Relaxed structures: Fm-3m CdF2(110) on I-42d CuGaS2(110)

2 cells of CdF2(110) on 1 of CuGaS2(110), with [1-12] along [1-11]; the film is strained by −1.4% and −2.7% in the plane and +2.4% along its normal. The learned potential PET-MAD placed the film on the substrate, for up to three pairs of terminations. DFT then relaxed up to 6 Å on each side of the interface, with the rest of the substrate held and the rest of the film rigid, and the same atoms of each slab alone.

The interface (20 Cd, 12 Cu, 40 F, 12 Ga and 24 S atoms), relaxed in r2SCAN+rVV10:
108
Lattice="6.4373 0 0 -2.0646 6.0972 0 0 0 53.76" pbc="T T F"
S 3.248 2.337 6.528
S -1.048 5.406 6.852
Ga 2.928 0.373 7.373
Cu 5.068 3.237 7.382
Cu 2.353 2.87 8.55
S 2.195 5.25 8.728
Ga 4.312 6.092 8.725
S 0.088 2.283 8.76
S 3.263 2.287 10.594
Ga -1.013 3.061 10.604
S -1.018 5.346 10.611
Cu 1.143 6.093 10.589
Cu 0 0 12.48
S 0.029 2.285 12.482
Ga 2.186 3.049 12.48
S 2.218 5.337 12.478
Ga 3.219 0 14.356
S 3.25 2.288 14.358
Cu -1.032 3.049 14.356
S -1.003 5.334 14.354
Ga 0 0 16.232
S 0.031 2.288 16.23
Cu 2.186 3.049 16.232
S 2.216 5.334 16.233
Cu 3.219 0 18.108
S 3.248 2.285 18.106
Ga -1.032 3.049 18.108
S -1.001 5.337 18.109
Cu 0 0 19.983
S 0.029 2.285 19.985
Ga 2.186 3.049 19.983
S 2.218 5.337 19.982
Ga 3.219 0 21.859
S 3.25 2.288 21.861
Cu -1.032 3.049 21.859
S -1.003 5.334 21.857
Ga 0.002 -0.001 23.734
S 0.019 2.286 23.733
Cu 2.176 3.047 23.729
S 2.221 5.334 23.726
Cu 3.254 0.031 25.583
S 3.195 2.313 25.635
Ga 5.348 3.044 25.583
S -0.953 5.329 25.595
Cu 6.284 0.066 27.207
S -0.004 2.281 27.463
Ga 2.099 3.202 27.476
S 2.17 5.415 27.502
F 3.078 2.42 28.855
F -1.199 5.461 29.487
Cd 3.073 0.001 29.653
Cd 5.313 3.196 29.658
F 1.04 3.808 29.827
F 4.987 1.066 30.038
F 2.059 0.915 31.438
Cd 6.282 0.109 31.54
F 4.154 3.852 31.467
Cd 2.008 3.165 31.7
F 2.043 5.409 31.717
F -0.102 2.414 31.75
F -1.171 5.456 33.447
Cd 3.062 0.114 33.55
F 3.08 2.396 33.548
F 5.224 0.855 33.584
Cd 5.239 3.152 33.558
F 0.957 3.93 33.637
Cd 6.275 0.107 35.494
F 2.002 0.865 35.491
F -0.141 2.402 35.493
Cd 2.024 3.156 35.494
F 4.188 3.914 35.491
F 2.046 5.45 35.493
Cd 3.056 0.107 37.44
F 5.221 0.865 37.438
F 3.078 2.402 37.439
Cd 5.242 3.156 37.44
F 0.97 3.914 37.438
F -1.173 5.45 37.439
Cd 6.275 0.107 39.387
F 2.002 0.865 39.384
F -0.141 2.402 39.386
Cd 2.024 3.156 39.387
F 4.188 3.914 39.384
F 2.046 5.45 39.386
Cd 3.056 0.107 41.333
F 5.221 0.865 41.331
F 3.078 2.402 41.332
Cd 5.242 3.156 41.333
F 0.97 3.914 41.331
F -1.173 5.45 41.332
Cd 6.276 0.107 43.242
Cd 2.025 3.156 43.242
F 2.007 0.861 43.274
F -0.144 2.404 43.275
F 4.193 3.91 43.274
F 2.042 5.452 43.275
F 5.212 0.871 45.172
F 3.094 2.391 45.167
F 0.961 3.92 45.172
F -1.157 5.44 45.167
Cd 3.06 0.107 45.293
Cd 5.246 3.156 45.293
Cd 6.285 0.107 47.01
Cd 2.034 3.156 47.01
F 1.969 0.893 47.195
F -0.088 2.37 47.194
F 4.155 3.942 47.195
F 2.098 5.418 47.194

The strained slab of Fm-3m CdF2(110) alone (20 Cd and 40 F atoms), relaxed in r2SCAN+rVV10:
60
Lattice="6.4373 0 0 -2.0646 6.0972 0 0 0 30.72" pbc="T T F"
F 5.181 0.9 6.591
F 3.124 2.376 6.59
F 0.93 3.95 6.59
F -1.127 5.425 6.59
Cd 3.059 0.114 6.766
Cd 5.245 3.163 6.768
Cd 6.277 0.115 8.495
Cd 2.025 3.164 8.494
F 1.992 0.88 8.597
F -0.127 2.399 8.6
F 4.178 3.928 8.599
F 2.059 5.449 8.598
Cd 3.055 0.115 10.53
F 5.224 0.87 10.495
F 3.074 2.412 10.495
Cd 5.242 3.164 10.531
F 0.973 3.917 10.495
F -1.178 5.459 10.495
Cd 6.272 0.114 12.443
F 1.999 0.872 12.441
F -0.144 2.408 12.442
Cd 2.021 3.163 12.443
F 4.185 3.921 12.441
F 2.042 5.457 12.442
Cd 3.053 0.114 14.39
F 5.218 0.872 14.387
F 3.075 2.408 14.389
Cd 5.239 3.163 14.39
F 0.967 3.921 14.387
F -1.176 5.457 14.389
Cd 6.272 0.114 16.336
F 1.999 0.872 16.334
F -0.144 2.408 16.335
Cd 2.021 3.163 16.336
F 4.185 3.921 16.334
F 2.042 5.457 16.335
Cd 3.053 0.114 18.283
F 5.218 0.872 18.28
F 3.075 2.408 18.282
Cd 5.239 3.163 18.283
F 0.967 3.921 18.28
F -1.176 5.457 18.282
Cd 6.273 0.114 20.191
F 2.004 0.868 20.224
F -0.147 2.411 20.224
Cd 2.022 3.162 20.191
F 4.19 3.917 20.224
F 2.039 5.459 20.224
F 5.209 0.878 22.122
F 3.091 2.398 22.117
F 0.958 3.926 22.122
F -1.16 5.446 22.117
Cd 3.057 0.114 22.243
Cd 5.243 3.162 22.243
Cd 6.282 0.114 23.959
Cd 2.031 3.163 23.959
F 1.966 0.9 24.144
F -0.091 2.376 24.144
F 4.152 3.948 24.144
F 2.095 5.425 24.144
